Relaxed crystal structures

Ga5As3Te3 (Cm), relaxed in r2SCAN+rVV10:
{"group": "Cm", "cell": {"a": 17.92, "b": 4.062, "c": 8.11, "beta": 103.15}, "sites": [["Ga", "2a", 0, 0, 0.5], ["Ga", "2a", 0.6781, 0, 0.3439], ["Ga", "2a", 0.6818, 0, 0.8354], ["Ga", "2a", 0.3384, 0, 0.1663], ["Ga", "2a", 0.3406, 0, 0.6734], ["As", "2a", 0.4196, 0, 0.4595], ["As", "2a", 0.7567, 0, 0.1317], ["As", "2a", 0.76, 0, 0.6264], ["Te", "2a", 0.4305, 0, 0.9668], ["Te", "2a", 0.0822, 0, 0.2682], ["Te", "2a", 0.085, 0, 0.8131]]}

Ca2Sb2Te5 (P-3m1), relaxed in r2SCAN+rVV10:
{"group": "P-3m1", "cell": {"a": 4.376, "c": 17.735}, "sites": [["Ca", "2d", "1/3", "2/3", 0.1052], ["Sb", "2c", 0, 0, 0.3238], ["Te", "1a", 0, 0, 0], ["Te", "2d", "1/3", "2/3", 0.4157], ["Te", "2d", "1/3", "2/3", 0.7882]]}
